Relaxed structures from a DFT study of SH on Se's site in free-standing monolayer InSe

They can include metastable forms and reference structures, such as a clean host or a free molecule. Learned potentials proposed many of the starting structures, and made any amorphous part.

A slab (HIn72SSe71, charge -1), relaxed in HSE06:
145
Lattice="24.2335 0 0 -12.1167 20.9868 0 0 0 21" pbc="T T F"
Se 0.058 2.362 7.756
Se 20.12 2.38 7.764
Se 10.105 19.73 7.771
Se 4.06 2.327 7.88
Se 8.082 2.333 7.903
Se 12.111 2.334 7.903
Se 16.135 2.331 7.896
Se -2.019 5.792 7.858
Se 2.028 5.847 7.875
Se 6.061 5.83 7.905
Se 10.096 5.829 7.914
Se 14.131 5.831 7.909
Se 18.163 5.85 7.889
Se -4.04 9.324 7.895
Se 0 9.328 7.886
Se 4.044 9.33 7.898
Se 8.079 9.326 7.914
Se 12.115 9.327 7.917
Se 16.15 9.333 7.902
Se -6.061 12.826 7.903
Se -2.02 12.829 7.892
Se 2.023 12.829 7.895
Se 6.059 12.82 7.904
Se 10.098 12.821 7.914
Se 14.138 12.819 7.907
Se -8.083 16.326 7.906
Se -4.039 16.324 7.898
Se 0.002 16.326 7.896
Se 4.05 16.332 7.901
Se 8.07 16.306 7.901
Se 12.13 16.302 7.9
Se -10.126 19.836 7.869
Se -6.059 19.821 7.898
Se -2.016 19.822 7.9
Se 2.032 19.826 7.901
Se 6.127 19.859 7.891
In 24.067 0.093 9.115
In 22.212 3.301 9.111
In 2.012 3.493 9.096
In 18.176 3.5 9.118
In -3.997 6.959 9.118
In -0.04 6.963 9.109
In 4.03 6.994 9.148
In -6.052 10.488 9.149
In -2.019 10.489 9.137
In 2.013 10.491 9.141
In -4.038 13.992 9.148
In 0.001 13.993 9.145
In 4.043 14.004 9.148
In -10.109 17.542 9.132
In -6.063 17.493 9.148
In -2.018 17.49 9.149
In 2.03 17.495 9.144
In 10.1 17.488 9.129
In 6.076 17.56 9.126
In -8.126 20.97 9.121
In -4.044 20.983 9.15
In 0.014 20.983 9.15
In 4.11 20.965 9.124
In 20.447 0.146 9.168
In 6.053 3.49 9.152
In 10.096 3.493 9.163
In 14.136 3.491 9.158
In 8.073 6.993 9.164
In 12.118 6.993 9.166
In 16.159 6.999 9.155
In 6.054 10.495 9.161
In 10.096 10.495 9.168
In 14.139 10.495 9.165
In -8.08 13.999 9.156
In 8.073 13.994 9.162
In 12.122 13.992 9.163
H 22.192 1.154 9.786
In 0.016 0.024 11.891
In 12.118 -0.002 11.947
In -1.992 3.504 11.885
In 1.968 3.469 11.895
In 6.033 3.49 11.95
In 18.206 3.486 11.92
In -4.014 6.975 11.922
In -0.018 6.985 11.912
In 4.019 6.978 11.945
In -6.054 10.488 11.947
In -2.019 10.488 11.935
In 2.014 10.489 11.938
In -4.039 13.991 11.947
In -0.001 13.99 11.943
In 4.037 13.993 11.945
In -10.105 17.522 11.936
In -6.064 17.493 11.946
In -2.021 17.489 11.948
In 2.022 17.491 11.943
In 6.055 17.507 11.93
In 10.102 17.521 11.93
In -8.098 20.977 11.924
In -4.046 20.985 11.947
In 4.053 20.975 11.927
In 8.03 20.961 11.927
In 10.092 3.492 11.961
In 14.146 3.492 11.954
In 8.07 6.99 11.962
In 12.119 6.992 11.964
In 16.164 6.991 11.951
In 6.051 10.491 11.959
In 10.095 10.496 11.966
In 14.139 10.495 11.963
In -8.08 13.998 11.953
In 8.077 14.002 11.958
In 12.117 14.001 11.959
S -0.009 2.33 12.979
Se 3.998 2.329 13.175
Se 8.062 2.33 13.204
Se 12.117 2.329 13.207
Se 16.174 2.328 13.182
Se 20.226 2.333 13.167
Se -2.006 5.827 13.207
Se 1.994 5.799 13.17
Se 6.045 5.824 13.205
Se 10.093 5.827 13.214
Se 14.141 5.827 13.21
Se 18.188 5.823 13.181
Se -4.034 9.315 13.185
Se -0.001 9.318 13.183
Se 4.028 9.316 13.199
Se 8.073 9.325 13.214
Se 12.117 9.327 13.215
Se 16.161 9.326 13.209
Se -6.058 12.824 13.201
Se -2.02 12.821 13.195
Se 2.017 12.821 13.196
Se 6.054 12.825 13.207
Se 10.096 12.829 13.215
Se 14.137 12.828 13.214
Se -8.087 16.333 13.196
Se -4.042 16.324 13.201
Se -0.001 16.322 13.198
Se 4.039 16.321 13.195
Se 8.081 16.339 13.188
Se 12.116 16.337 13.193
Se -10.098 19.837 13.216
Se -6.068 19.826 13.194
Se -2.023 19.821 13.201
Se 2.019 19.823 13.195
Se 6.026 19.802 13.244
Se 10.11 19.851 13.171

A slab (HIn72SSe71, charge -2, net moment 1 μB), relaxed in r2SCAN+rVV10:
145
Lattice="24.0428 0 0 -12.0214 20.8217 0 0 0 21" pbc="T T F"
Se -1.984 5.837 6.94
Se 4.029 2.288 6.98
Se 8.03 2.314 7.024
Se 12.031 2.319 7.047
Se 20.029 2.284 6.994
Se 1.994 5.804 7.007
Se 6 5.799 7.037
Se 10.019 5.792 7.045
Se 14.031 5.789 7.048
Se 18.048 5.779 7.049
Se -6.008 19.659 7.043
Se -1.995 19.667 7.049
Se 16.037 2.317 7.064
Se 0.058 2.357 7.135
Se -4.007 9.26 7.053
Se 0.008 9.266 7.058
Se 4.017 9.27 7.064
Se 8.019 9.269 7.052
Se 12.024 9.266 7.056
Se 16.033 9.26 7.052
Se -6.01 12.728 7.062
Se -1.998 12.737 7.052
Se 2.016 12.74 7.065
Se 10.022 12.743 7.075
Se 14.022 12.739 7.071
Se 6.027 12.753 7.074
Se -8.016 16.201 7.055
Se -4.005 16.198 7.059
Se 0.011 16.202 7.065
Se 4.028 16.212 7.084
Se 8.048 16.241 7.116
Se 12.009 16.219 7.086
Se -10.051 19.697 7.142
Se 2.017 19.67 7.064
Se 6.047 19.682 7.106
Se 10.102 19.752 7.222
In 4.013 0.036 8.334
In 8.004 0.007 8.311
In 12.026 0.007 8.324
In 16.049 0.01 8.345
In 18.094 3.449 8.322
In 5.975 3.451 8.277
In 10.011 3.468 8.312
In 14.038 3.471 8.327
In -3.946 6.911 8.304
In 0 6.907 8.312
In 3.96 6.918 8.316
In 7.996 6.939 8.313
In 12.025 6.942 8.32
In 16.054 6.933 8.318
In -5.998 10.406 8.333
In -1.996 10.41 8.321
In 2.004 10.411 8.334
In 6.012 10.424 8.334
In 10.018 10.421 8.333
In 14.034 10.417 8.33
In -8.008 13.9 8.337
In -4.002 13.885 8.331
In 0.004 13.883 8.335
In 4.014 13.894 8.348
In -6.016 17.366 8.331
In -2.003 17.359 8.329
In 2.014 17.363 8.344
In 20.068 0.062 8.412
In -2.026 3.532 8.351
In 8.027 13.915 8.357
In 12.023 13.913 8.351
In -10.014 17.378 8.352
In 6.027 17.381 8.376
In 10.051 17.422 8.409
In 2.083 3.507 8.486
In 0.07 0.157 8.601
In 3.938 0.046 11.122
In 7.979 0.012 11.097
In 12.007 0.008 11.109
In 16.025 0.011 11.13
In -1.619 3.156 11.104
In 18.115 3.441 11.112
In 5.926 3.461 11.057
In 9.991 3.468 11.095
In 14.032 3.468 11.109
In -3.909 6.835 11.093
In -0.008 6.879 11.114
In 3.955 6.892 11.103
In 7.994 6.935 11.095
In 12.025 6.937 11.103
In 16.058 6.927 11.1
In -5.982 10.379 11.115
In -2.004 10.398 11.104
In 1.997 10.392 11.117
In 6.003 10.412 11.117
In 10.016 10.414 11.117
In 14.037 10.41 11.114
In -8.003 13.888 11.121
In -4.007 13.883 11.115
In -0.003 13.876 11.12
In 4.004 13.883 11.132
In 8.017 13.902 11.14
In 12.023 13.903 11.136
In -10.025 17.378 11.127
In -6.03 17.375 11.117
In -2.013 17.36 11.113
In 2.002 17.359 11.128
In 20.037 0.05 11.207
In 6.016 17.372 11.16
In 10.044 17.413 11.193
In 1.563 3.414 11.374
In -0.193 0.437 11.459
Se 7.979 2.33 12.35
Se -1.954 5.632 12.344
Se 12.007 2.325 12.374
Se 16.034 2.331 12.378
Se 3.956 2.363 12.352
Se 20.081 2.359 12.424
Se 6.003 5.775 12.355
Se 10.013 5.788 12.367
Se 14.033 5.79 12.375
Se 18.057 5.779 12.358
Se -3.985 9.198 12.36
Se -0.013 9.242 12.369
Se 4.011 9.246 12.374
Se 8.015 9.25 12.382
Se 16.036 9.244 12.383
Se 12.026 9.253 12.381
Se -6 12.705 12.384
Se -2.008 12.721 12.388
Se 1.998 12.719 12.394
Se 6.011 12.727 12.401
Se 10.021 12.721 12.401
Se 14.033 12.72 12.39
Se -8.009 16.189 12.398
Se -4.015 16.201 12.383
Se -0.01 16.197 12.389
Se 3.996 16.194 12.41
Se 8.016 16.2 12.427
Se 12.036 16.189 12.435
Se -10.059 19.661 12.353
Se -6.034 19.685 12.376
Se -2.024 19.678 12.375
Se 1.982 19.674 12.395
Se 5.973 19.673 12.434
Se 1.994 5.851 12.479
Se 9.95 19.661 12.535
S 0.582 1.896 13.492
H 1.62 1.244 14.06

A slab (HIn72SSe71, charge -2, net moment 1 μB), relaxed in r2SCAN+rVV10:
145
Lattice="24.0428 0 0 -12.0214 20.8217 0 0 0 21" pbc="T T F"
Se 9.963 19.649 7.095
Se 16.023 2.317 7.243
Se 20.038 2.301 7.178
Se -1.977 5.808 7.17
Se 14.022 5.781 7.234
Se 18.038 5.769 7.217
Se 4.013 9.246 7.239
Se -4 9.266 7.205
Se 0.017 9.257 7.224
Se 12.023 9.25 7.238
Se 16.034 9.25 7.226
Se -6.005 12.728 7.226
Se -1.995 12.729 7.229
Se 2.013 12.722 7.239
Se 6.02 12.721 7.242
Se 10.024 12.723 7.231
Se 14.031 12.726 7.227
Se -8.006 16.197 7.239
Se -4.003 16.203 7.241
Se 0.002 16.2 7.244
Se 4.006 16.191 7.228
Se 8.021 16.189 7.228
Se 12.032 16.21 7.223
Se -9.961 19.669 7.153
Se 1.997 19.668 7.243
Se 6.005 19.665 7.231
Se 7.969 2.321 7.298
Se 12.002 2.314 7.255
Se -0.048 2.352 7.304
Se 2.002 5.731 7.338
Se 6.007 5.76 7.271
Se 10.012 5.778 7.259
Se 8.015 9.243 7.255
Se -6.025 19.688 7.28
Se -2.015 19.675 7.263
Se 3.896 2.349 7.411
In 12.02 0 8.527
In 16.04 0.001 8.511
In 20.074 0.021 8.476
In 18.091 3.441 8.493
In 9.995 3.465 8.539
In 14.026 3.466 8.515
In -3.958 6.919 8.459
In -0.022 6.928 8.524
In 3.992 6.928 8.539
In 7.996 6.925 8.536
In 12.025 6.935 8.516
In 16.053 6.925 8.494
In -5.991 10.405 8.493
In -1.99 10.397 8.493
In 2.005 10.396 8.515
In 6.002 10.405 8.52
In 10.02 10.414 8.512
In 14.036 10.412 8.5
In -8.007 13.89 8.505
In -4.001 13.881 8.503
In 0.007 13.877 8.509
In 4.013 13.882 8.51
In 8.024 13.893 8.511
In 12.028 13.906 8.494
In -10.014 17.415 8.492
In -6.014 17.364 8.52
In -2.004 17.354 8.522
In 2.013 17.354 8.512
In 6.02 17.358 8.495
In 10.025 17.421 8.472
In 11.993 20.767 8.472
In 3.955 -0.002 8.583
In 7.995 0 8.556
In 5.944 3.464 8.594
In 21.984 3.514 8.675
In 1.837 3.45 8.808
In 0.099 0.484 11.214
In -3.933 6.867 11.239
In 16.063 0.006 11.294
In 20.104 0.031 11.278
In 10.011 3.462 11.323
In 14.043 3.464 11.298
In 18.12 3.452 11.281
In 0.009 6.863 11.311
In 3.988 6.911 11.314
In 8.002 6.929 11.32
In 12.032 6.937 11.299
In 16.06 6.925 11.277
In -5.979 10.387 11.276
In -1.981 10.375 11.279
In 2.005 10.382 11.301
In 6.009 10.415 11.304
In 10.024 10.421 11.295
In 14.04 10.415 11.284
In -8.002 13.888 11.288
In -3.993 13.865 11.287
In 0.011 13.868 11.293
In 4.019 13.881 11.294
In 8.042 13.923 11.294
In 12.031 13.913 11.277
In -6.003 17.343 11.305
In -1.995 17.346 11.307
In -10.02 17.437 11.282
In 2.024 17.352 11.298
In 6.036 17.36 11.278
In 10.077 17.494 11.262
In -4.013 20.817 11.339
In 0.015 20.819 11.312
In 5.955 3.463 11.378
In -8.038 20.798 11.378
In -1.698 3.124 11.572
In 1.71 3.059 11.674
Se -2.002 5.715 12.543
Se 2.029 5.745 12.544
Se 18.061 5.782 12.535
Se -3.989 9.212 12.53
Se 16.042 9.248 12.548
Se 8.07 16.248 12.532
Se 12.027 16.223 12.53
Se 6.048 19.663 12.54
Se 10.15 19.801 12.497
Se 8.021 2.312 12.609
Se 12.034 2.313 12.582
Se 16.052 2.322 12.552
Se 6.017 5.799 12.621
Se 10.031 5.788 12.583
Se 14.043 5.787 12.563
Se 0.007 9.23 12.563
Se 4.02 9.258 12.58
Se 8.026 9.263 12.572
Se 12.033 9.26 12.563
Se -6 12.707 12.553
Se -1.991 12.703 12.555
Se 2.017 12.717 12.563
Se 6.037 12.745 12.563
Se 10.037 12.738 12.561
Se 14.028 12.73 12.553
Se -8.02 16.194 12.553
Se -3.991 16.172 12.573
Se 0.018 16.186 12.567
Se 4.029 16.195 12.565
Se -5.985 19.626 12.611
Se -10.075 19.691 12.581
Se -1.983 19.655 12.589
Se 2.028 19.664 12.572
Se 4.058 2.248 12.717
Se 20.006 2.271 12.653
S 0.134 3.211 13.782
H 0.048 1.873 13.905

A slab (HIn72SSe71, charge -2, net moment 1 μB), relaxed in r2SCAN+rVV10:
145
Lattice="24.0428 0 0 -12.0214 20.8217 0 0 0 21" pbc="T T F"
Se 20.006 2.288 6.938
Se -1.971 5.825 6.995
Se 14.028 12.738 7.05
Se -7.996 16.199 7.03
Se 12.014 16.216 7.043
Se -9.972 19.68 6.985
Se 9.998 19.678 6.999
Se -0.006 2.26 7.141
Se 8.014 2.329 7.065
Se 12.027 2.328 7.068
Se 16.031 2.328 7.054
Se 5.992 5.799 7.096
Se 10.012 5.796 7.079
Se 14.03 5.795 7.056
Se 18.053 5.792 7.052
Se 0.014 9.233 7.111
Se 3.993 9.217 7.124
Se -3.997 9.264 7.068
Se 8.009 9.258 7.083
Se 12.022 9.264 7.062
Se 16.036 9.265 7.053
Se -6.001 12.732 7.052
Se -1.991 12.728 7.069
Se 2.009 12.713 7.09
Se 6.003 12.711 7.08
Se 10.017 12.73 7.058
Se -3.995 16.204 7.055
Se 0.008 16.198 7.07
Se 4.008 16.192 7.069
Se 8.014 16.192 7.066
Se -5.996 19.685 7.052
Se -1.997 19.679 7.066
Se 2.003 19.671 7.055
Se 6.011 19.668 7.06
Se 3.965 2.348 7.167
Se 1.979 5.681 7.237
In 8.008 0.015 8.341
In 12.03 0.01 8.337
In 16.041 0.012 8.324
In 20.072 0.035 8.309
In 18.097 3.449 8.303
In 10.013 3.472 8.345
In 14.044 3.479 8.336
In -3.948 6.916 8.324
In 12.03 6.947 8.336
In 16.057 6.941 8.321
In -5.996 10.418 8.332
In 10.018 10.424 8.339
In 14.035 10.426 8.325
In -8.006 13.906 8.318
In -4.001 13.891 8.33
In 0.005 13.884 8.349
In 8.013 13.89 8.339
In 12.023 13.916 8.317
In -10.008 17.412 8.282
In -6.012 17.374 8.318
In -2 17.364 8.335
In 2.013 17.364 8.339
In 6.02 17.367 8.336
In 10.021 17.423 8.316
In -8.033 20.814 8.348
In 6 3.473 8.366
In 21.974 3.481 8.357
In -0.032 6.901 8.418
In 3.972 6.893 8.42
In 7.996 6.94 8.36
In -1.993 10.406 8.351
In 1.996 10.399 8.383
In 5.996 10.399 8.364
In 4.009 13.885 8.353
In 12.032 20.744 8.482
In 1.897 3.344 8.611
In 3.95 0.049 11.135
In 7.998 0.021 11.127
In 12.032 0.015 11.121
In 16.05 0.023 11.106
In 20.095 0.054 11.112
In -1.533 3.313 11.111
In 6.002 3.479 11.141
In 10.031 3.473 11.129
In 14.079 3.479 11.119
In 18.183 3.454 11.093
In -3.931 6.901 11.114
In 8.006 6.945 11.144
In 12.039 6.948 11.119
In 16.065 6.938 11.104
In -5.995 10.423 11.114
In -2.004 10.424 11.136
In 6.003 10.413 11.148
In 10.024 10.429 11.123
In 14.04 10.427 11.109
In -8.015 13.923 11.101
In -4.009 13.905 11.114
In 0.003 13.895 11.134
In 4.014 13.9 11.137
In 8.02 13.905 11.122
In 12.027 13.92 11.1
In -10.039 17.448 11.062
In -6.025 17.391 11.104
In -2.004 17.371 11.119
In 2.017 17.373 11.124
In 6.034 17.383 11.119
In 10.046 17.442 11.103
In -0.035 6.93 11.213
In 3.978 6.901 11.203
In 1.998 10.411 11.167
In -0.147 0.423 11.368
In 1.549 3.421 11.466
Se 20.2 2.361 12.345
Se 8.039 2.327 12.41
Se 12.057 2.331 12.39
Se 16.1 2.339 12.363
Se 4.011 2.363 12.366
Se -2.013 5.741 12.429
Se 6.035 5.79 12.447
Se 10.036 5.796 12.397
Se 14.048 5.799 12.387
Se 18.059 5.781 12.36
Se -4.01 9.257 12.382
Se -0.016 9.298 12.44
Se 4.013 9.264 12.435
Se 8.029 9.271 12.408
Se 12.035 9.268 12.387
Se 16.037 9.261 12.379
Se -6.017 12.748 12.38
Se 6.02 12.739 12.406
Se 10.033 12.744 12.388
Se 14.029 12.745 12.373
Se -2.011 12.754 12.401
Se 2.009 12.75 12.416
Se -8.035 16.234 12.356
Se -4.015 16.22 12.382
Se 0.005 16.218 12.395
Se 4.021 16.219 12.398
Se 8.036 16.215 12.376
Se 12.035 16.226 12.356
Se -10.072 19.7 12.363
Se -6.023 19.688 12.388
Se -1.999 19.684 12.39
Se 2.017 19.687 12.393
Se 6.027 19.7 12.369
Se 1.98 5.852 12.537
Se 9.97 19.663 12.475
S 0.665 2.044 13.497
H 1.754 1.479 14.062

A slab (HIn72SSe71, charge -2, net moment 1 μB), relaxed in r2SCAN+rVV10:
145
Lattice="24.0428 0 0 -12.0214 20.8217 0 0 0 21" pbc="T T F"
Se 0.039 2.339 7.727
Se 19.969 2.356 7.748
Se 10.018 19.577 7.743
Se 4.021 2.307 7.843
Se -2.007 5.761 7.817
Se 2.006 5.799 7.84
Se -10.059 19.685 7.832
Se 8.017 2.314 7.864
Se 12.018 2.314 7.876
Se 16.011 2.311 7.877
Se 6.011 5.783 7.861
Se 10.017 5.782 7.878
Se 14.021 5.782 7.882
Se 18.019 5.799 7.868
Se -4.01 9.249 7.869
Se -0.001 9.256 7.854
Se 4.01 9.257 7.863
Se 8.013 9.254 7.879
Se 12.018 9.253 7.884
Se 16.021 9.256 7.874
Se -6.016 12.724 7.872
Se -2.004 12.727 7.866
Se 2.009 12.732 7.869
Se 6.01 12.721 7.876
Se 10.015 12.722 7.883
Se 14.023 12.718 7.876
Se -8.025 16.2 7.873
Se -4.007 16.195 7.867
Se 0.006 16.199 7.872
Se 4.023 16.21 7.883
Se 8.003 16.179 7.881
Se 12.028 16.175 7.874
Se -6.015 19.665 7.857
Se -1.998 19.667 7.87
Se 2.023 19.671 7.883
Se 6.087 19.71 7.886
In 23.87 0.091 9.113
In 22.035 3.321 9.091
In 1.987 3.461 9.08
In 6.003 3.463 9.133
In 18.036 3.468 9.123
In -3.971 6.906 9.118
In -0.038 6.913 9.101
In 3.998 6.938 9.131
In 8.007 6.936 9.145
In -6.009 10.406 9.144
In -2.003 10.405 9.132
In 1.998 10.409 9.133
In -8.02 13.89 9.146
In -4.009 13.881 9.141
In 0.001 13.883 9.142
In 4.012 13.897 9.146
In -10.034 17.41 9.122
In -6.018 17.357 9.135
In -2.002 17.352 9.142
In 2.014 17.358 9.149
In 6.031 17.423 9.137
In 10.018 17.356 9.127
In -8.066 20.801 9.104
In -4.016 20.817 9.134
In 0.014 20.818 9.146
In 4.078 20.804 9.136
In 20.285 0.141 9.177
In 10.015 3.464 9.151
In 14.025 3.464 9.157
In 12.021 6.937 9.157
In 16.029 6.942 9.153
In 6.005 10.411 9.151
In 10.015 10.412 9.158
In 14.025 10.411 9.157
In 8.009 13.883 9.159
In 12.023 13.88 9.156
H 22.021 1.13 9.816
In 0.023 0.008 11.875
In 8.005 -0.002 11.921
In 12.02 -0.002 11.933
In 1.945 3.435 11.867
In -1.979 3.468 11.858
In 5.983 3.462 11.919
In 10.009 3.464 11.939
In 14.033 3.463 11.943
In 18.06 3.454 11.913
In -3.982 6.914 11.911
In -0.021 6.926 11.893
In 3.987 6.921 11.918
In 8.003 6.934 11.933
In 12.021 6.935 11.944
In 16.035 6.934 11.939
In -2.004 10.402 11.921
In 1.997 10.403 11.92
In 6.001 10.406 11.939
In 10.014 10.412 11.945
In 14.026 10.411 11.945
In 18.034 10.403 11.932
In -4.01 13.879 11.929
In -0.002 13.879 11.93
In 4.005 13.88 11.933
In 8.012 13.889 11.945
In 12.02 13.888 11.941
In 16.024 13.885 11.933
In -10.026 17.384 11.915
In -6.018 17.355 11.923
In -2.007 17.35 11.931
In 2.005 17.352 11.937
In 6.006 17.368 11.93
In 10.019 17.383 11.918
In -8.034 20.808 11.896
In 4.019 20.809 11.929
In 7.957 20.783 11.922
S -0.016 2.303 12.981
Se 3.962 2.308 13.165
Se 7.993 2.311 13.201
Se 12.017 2.312 13.214
Se 16.045 2.311 13.201
Se 20.072 2.31 13.171
Se 1.977 5.747 13.163
Se -1.989 5.77 13.21
Se 5.995 5.775 13.2
Se 10.009 5.78 13.213
Se 14.027 5.781 13.217
Se 18.045 5.775 13.191
Se -4.004 9.237 13.191
Se -0.001 9.239 13.188
Se 3.994 9.236 13.2
Se 8.007 9.248 13.213
Se 12.019 9.252 13.218
Se 16.031 9.251 13.216
Se -6.013 12.721 13.205
Se -2.007 12.717 13.202
Se 2 12.715 13.202
Se 6.006 12.72 13.215
Se 10.017 12.726 13.22
Se 14.025 12.726 13.218
Se -8.025 16.203 13.195
Se -4.014 16.194 13.203
Se -0.005 16.191 13.208
Se 4.005 16.187 13.211
Se 8.02 16.208 13.202
Se 12.021 16.208 13.195
Se -10.011 19.678 13.226
Se -6.021 19.671 13.193
Se -2.013 19.666 13.203
Se 1.997 19.667 13.21
Se 10.032 19.694 13.181
Se 5.971 19.642 13.273

A slab (HIn72SSe71, charge +1), relaxed in HSE06:
145
Lattice="24.2335 0 0 -12.1167 20.9868 0 0 0 21" pbc="T T F"
Se 4.044 2.346 7.844
Se 20.167 2.346 7.844
Se -0.011 2.445 7.792
Se -10.012 19.772 7.811
Se 9.989 19.772 7.811
Se 8.073 2.342 7.871
Se 12.106 2.34 7.874
Se 16.138 2.342 7.871
Se 6.052 5.843 7.87
Se 10.088 5.839 7.875
Se 14.123 5.839 7.875
Se 18.159 5.843 7.87
Se -2.037 5.852 7.859
Se 2.015 5.851 7.858
Se -4.052 9.34 7.87
Se -0.011 9.341 7.865
Se 4.029 9.339 7.87
Se 8.067 9.336 7.876
Se 12.106 9.334 7.877
Se 16.144 9.336 7.876
Se -6.067 12.829 7.873
Se -2.03 12.834 7.872
Se 2.008 12.834 7.872
Se 6.044 12.829 7.873
Se 10.085 12.827 7.875
Se 14.127 12.827 7.876
Se -8.082 16.32 7.876
Se -4.047 16.328 7.87
Se -0.011 16.33 7.873
Se 4.025 16.328 7.87
Se 8.061 16.32 7.877
Se 12.106 16.316 7.863
Se -6.053 19.825 7.867
Se -2.025 19.826 7.868
Se 2.002 19.826 7.868
Se 6.031 19.826 7.868
In 24.222 0.008 8.594
In 4.08 0.035 9.112
In 8.087 0.012 9.125
In 12.106 0.009 9.128
In 16.123 0.012 9.124
In 20.132 0.036 9.113
In 2.053 3.533 9.101
In 6.067 3.518 9.121
In 10.093 3.511 9.13
In 14.118 3.511 9.131
In 18.143 3.518 9.121
In 22.157 3.533 9.101
In -0.011 7.016 9.115
In 4.039 7.016 9.124
In 8.074 7.007 9.131
In 12.105 7.003 9.133
In 16.137 7.007 9.131
In 20.172 7.016 9.124
In -2.031 10.504 9.125
In 2.009 10.504 9.125
In 6.048 10.499 9.131
In 10.087 10.492 9.133
In 14.124 10.492 9.133
In 18.163 10.499 9.131
In -4.047 13.996 9.128
In -0.011 13.998 9.128
In 4.025 13.996 9.128
In 8.061 13.979 9.131
In 12.105 13.973 9.13
In 16.151 13.979 9.132
In 10.085 17.444 9.125
In 14.127 17.444 9.125
In -6.056 17.49 9.125
In -2.027 17.496 9.127
In 2.005 17.496 9.127
In 6.034 17.49 9.126
H 24.222 0.002 10.488
In 4.077 0.036 11.908
In 8.085 0.012 11.924
In 12.105 0.01 11.928
In 16.126 0.013 11.924
In 20.134 0.037 11.909
In 2.027 3.519 11.896
In 6.055 3.517 11.924
In 10.089 3.51 11.931
In 14.121 3.511 11.931
In 18.156 3.517 11.924
In 22.184 3.518 11.896
In -0.011 7.012 11.913
In 4.031 7.005 11.925
In 8.071 7.005 11.931
In 12.106 7.002 11.934
In 16.139 7.005 11.931
In 20.181 7.005 11.925
In -2.03 10.502 11.925
In 2.008 10.502 11.925
In 6.046 10.496 11.932
In 10.086 10.493 11.934
In 14.125 10.493 11.934
In 18.165 10.497 11.932
In -4.047 13.995 11.928
In -0.011 13.998 11.927
In 4.025 13.996 11.928
In 8.062 13.983 11.931
In 12.105 13.976 11.932
In 16.149 13.983 11.932
In -6.059 17.492 11.923
In -2.027 17.496 11.927
In 2.005 17.496 11.927
In 6.037 17.492 11.923
In 10.089 17.455 11.922
In 14.123 17.455 11.921
In -0.011 0.048 12.38
S -0.012 2.421 13.003
Se 4.011 2.345 13.176
Se 8.06 2.341 13.18
Se 12.105 2.339 13.185
Se 16.15 2.341 13.18
Se 20.2 2.346 13.177
Se -2.02 5.821 13.166
Se 1.998 5.821 13.167
Se 6.044 5.838 13.183
Se 10.085 5.837 13.188
Se 14.126 5.837 13.189
Se 18.167 5.837 13.182
Se -4.045 9.329 13.182
Se -0.011 9.329 13.178
Se 4.022 9.329 13.182
Se 8.064 9.334 13.188
Se 12.106 9.333 13.19
Se 16.147 9.334 13.188
Se -6.066 12.83 13.187
Se -2.03 12.83 13.183
Se 2.008 12.83 13.182
Se 6.044 12.83 13.187
Se 10.085 12.83 13.189
Se 14.126 12.83 13.188
Se -8.088 16.332 13.176
Se -4.05 16.331 13.182
Se -0.011 16.33 13.182
Se 4.028 16.331 13.182
Se 8.066 16.332 13.176
Se 12.106 16.326 13.189
Se -10.032 19.805 13.207
Se -6.064 19.832 13.173
Se -2.029 19.828 13.185
Se 2.006 19.828 13.185
Se 6.042 19.832 13.172
Se 10.01 19.805 13.208
